Relaxed surfaces of CaSc2O4 (Cmcm)

Miller indices refer to the conventional cell with roughly a = 3.2 Å, b = 10.1 Å, c = 10.3 Å. A slab's termination, or an adsorbate's site, needn't be the most stable one. Unless it was free, the lattice is the bulk crystal's, which may come from another functional.

A (130) slab (10 Ca, 40 O and 20 Sc atoms), relaxed in r2SCAN:
70
Lattice="6.9418 0 0 0 10.3627 0 0 0 25.853" pbc="T T F"
O 0.34 2.591 7.438
Ca 4.989 2.591 7.63
O 3.057 1.105 7.929
O 3.057 4.077 7.929
Sc 1.006 0.821 8.161
Sc 1.006 4.36 8.161
O 5.853 0.093 8.422
O 5.853 5.088 8.422
Sc 3.827 5.823 8.611
Sc 3.827 9.721 8.611
O 1.741 6.263 8.799
O 4.546 7.772 8.83
O 1.741 9.281 8.799
Ca 6.866 7.772 8.939
Ca 2.944 2.591 9.871
O 5.204 2.591 9.857
O 0.979 1.173 10.171
O 0.979 4.008 10.171
Sc 5.871 0.753 10.397
Sc 5.871 4.429 10.397
O 3.814 5.239 10.613
O 3.814 10.305 10.613
Sc 1.723 5.939 10.844
Sc 1.723 9.605 10.844
O 6.636 6.335 11.082
O 6.636 9.209 11.082
Ca 4.682 7.772 11.286
O 2.409 7.772 11.388
O 3.124 2.591 12.13
Ca 0.838 2.591 12.194
O 5.822 1.141 12.491
O 5.822 4.041 12.491
Sc 3.783 0.753 12.714
Sc 3.783 4.428 12.714
O 1.712 0 12.926
O 1.712 5.181 12.926
Sc 6.583 5.935 13.139
Sc 6.583 9.609 13.139
O 4.544 6.322 13.362
O 4.544 9.222 13.362
O 0.3 7.772 13.723
Ca 2.586 7.772 13.659
O 1.015 2.591 14.465
Ca 5.684 2.591 14.567
O 3.73 1.154 14.771
O 3.73 4.028 14.771
Sc 1.701 0.758 15.009
Sc 1.701 4.423 15.009
O 6.552 0.057 15.24
O 6.552 5.124 15.24
Sc 4.494 5.934 15.456
Sc 4.494 9.61 15.456
O 2.445 6.355 15.682
O 2.445 9.189 15.682
Ca 0.48 7.772 15.982
O 5.162 7.772 15.996
Ca 3.499 2.591 16.914
O 5.82 2.591 17.023
O 1.683 1.081 17.054
O 1.683 4.1 17.054
Sc 6.539 0.641 17.242
Sc 6.539 4.54 17.242
O 4.513 5.274 17.431
O 4.513 10.27 17.431
Sc 2.418 6.003 17.692
Sc 2.418 9.541 17.692
O 0.367 6.286 17.924
O 0.367 9.258 17.924
Ca 5.377 7.772 18.223
O 3.084 7.772 18.415

A (001) slab (4 Ca, 16 O and 8 Sc atoms), relaxed in r2SCAN with the first 14 atoms held:
28
Lattice="3.1115 0 0 1.5557 5.1387 0 0 0 34.2946" pbc="T T F"
O 1.556 2.731 12.691
Sc 3.111 1.374 13.081
O 1.556 0 13.831
Sc 1.556 3.765 14.581
O 3.111 2.408 14.971
Ca 1.556 1.152 16.422
O 1.556 4.63 16.422
O 3.111 2.408 17.873
Sc 1.556 3.765 18.263
O 1.556 0 19.013
Sc 3.111 1.374 19.762
O 1.556 2.731 20.153
O 3.111 0.508 21.603
Ca 3.111 3.986 21.603
O 3.111 2.544 7.58
Sc 1.556 3.655 8.064
O 3.111 5.113 8.721
Sc 3.111 1.319 9.359
O 1.556 2.711 9.825
O 3.111 0.514 11.239
Ca 3.111 3.99 11.259
O 1.556 2.732 23.053
Sc 3.111 1.386 23.43
O 1.556 0.028 24.206
Sc 1.556 3.777 24.993
O 3.111 2.398 25.378
Ca 1.556 1.021 26.542
O 1.556 4.699 26.702

A (131) slab (10 Ca, 40 O and 20 Sc atoms), relaxed in r2SCAN with the first 27 atoms held:
70
Lattice="6.9418 0 0 2.0919 10.6156 0 0 0 26.07" pbc="T T F"
O 3.804 4.308 11.111
Sc 1.741 4.991 11.496
O 6.633 5.32 11.815
Ca 0.859 1.448 12.041
O 3.134 1.455 12.007
O 7.917 10.58 12.026
O 3.804 9.366 12.235
Sc 5.867 10.148 12.176
Sc 1.741 8.585 12.295
Ca 4.657 6.669 12.43
O 6.633 8.152 12.444
O 2.382 6.662 12.464
O 5.825 2.797 12.656
Sc 3.775 3.126 12.975
O 1.712 3.809 13.36
Sc 6.591 4.491 13.745
O 4.541 4.82 14.063
Ca 5.709 0.948 14.289
O 1.042 0.956 14.255
O 5.825 10.081 14.275
Sc 3.775 9.648 14.424
Sc 6.591 8.085 14.543
O 8.654 8.866 14.484
Ca 2.565 6.169 14.678
O 7.232 6.162 14.712
O 4.541 7.652 14.693
O 3.733 2.297 14.904
O 7.282 2.508 7.425
O 3.067 0.963 7.586
Ca 4.984 2.444 7.601
Sc 1.045 0.645 7.767
O 6.677 7.874 7.802
Ca 1.846 8.132 7.905
Sc 5.907 9.666 7.889
O 8.016 10.418 7.852
O 3.846 9.216 7.961
O 3.07 3.819 8.224
Sc 1.022 4.069 8.502
O 5.864 4.717 8.982
Sc 3.868 5.331 9.307
O 1.785 5.82 9.479
O 0.995 0.514 9.802
Ca 2.976 1.947 9.811
O 5.23 1.957 9.77
Sc 5.878 0.05 9.933
Ca 6.712 7.062 9.939
O 5.882 9.87 9.985
O 4.452 7.138 10.133
Sc 3.842 9.069 10.06
O 1.8 8.667 10.183
O 1.008 3.293 10.395
Sc 5.897 3.617 10.732
Sc 1.719 2.608 15.171
O 6.565 3.271 15.612
Sc 4.541 4.063 16.03
O 2.465 4.339 16.314
O 3.756 9.563 16.472
Ca 3.586 0.376 16.604
O 6.59 8.39 16.631
Sc 8.631 9.085 16.584
O 5.891 0.429 16.747
Sc 4.491 7.594 16.723
O 2.444 7.238 16.925
O 5.129 5.728 16.971
Ca 7.4 5.76 17.036
O 1.703 1.779 17.08
Sc 6.516 2.288 17.444
O 4.491 2.784 17.701
Sc 2.448 3.308 18.015
O 7.545 3.776 18.464

A (110) slab (8 Ca, 32 O and 16 Sc atoms), relaxed in r2SCAN:
56
Lattice="5.369 0 0 0 10.3627 0 0 0 26.6374" pbc="T T F"
O 0.606 2.591 7.291
Sc 1.052 0.746 7.982
Sc 1.052 4.435 7.982
O 1.998 6.156 8.042
O 1.998 9.388 8.042
Ca 3.891 2.591 8.681
Ca 0.685 7.772 8.937
O 4.784 0.292 8.963
O 4.784 4.89 8.963
O 2.095 1.201 9.629
O 2.095 3.98 9.629
Sc 3.09 5.903 9.712
Sc 3.09 9.641 9.712
O 3.977 7.772 9.9
O 4.907 2.591 10.603
Sc 0.335 0.74 10.87
Sc 0.335 4.442 10.87
O 1.383 6.311 10.972
O 1.383 9.233 10.972
Ca 2.85 2.591 11.598
O 3.999 5.185 11.844
O 3.999 10.359 11.844
Ca 5.092 7.772 11.991
O 1.257 1.143 12.669
O 1.257 4.038 12.669
Sc 2.27 5.936 12.824
Sc 2.27 9.608 12.824
O 3.102 7.772 13.086
O 4.03 2.591 13.552
Sc 4.861 0.754 13.813
Sc 4.861 4.427 13.813
O 0.505 6.325 13.968
O 0.505 9.219 13.968
Ca 2.04 2.591 14.647
O 3.132 0.004 14.794
O 3.132 5.178 14.794
Ca 4.282 7.772 15.039
O 0.38 1.13 15.665
O 0.38 4.052 15.665
Sc 1.428 5.921 15.767
Sc 1.428 9.623 15.767
O 2.224 7.772 16.035
O 3.155 2.591 16.738
Sc 4.042 0.722 16.926
Sc 4.042 4.46 16.926
O 5.037 6.383 17.008
O 5.037 9.161 17.008
Ca 1.078 2.591 17.701
O 2.348 5.473 17.674
O 2.348 10.071 17.674
Ca 3.241 7.772 17.956
O 5.133 0.974 18.596
O 5.133 4.207 18.596
Sc 0.711 5.928 18.656
Sc 0.711 9.616 18.656
O 1.156 7.772 19.347
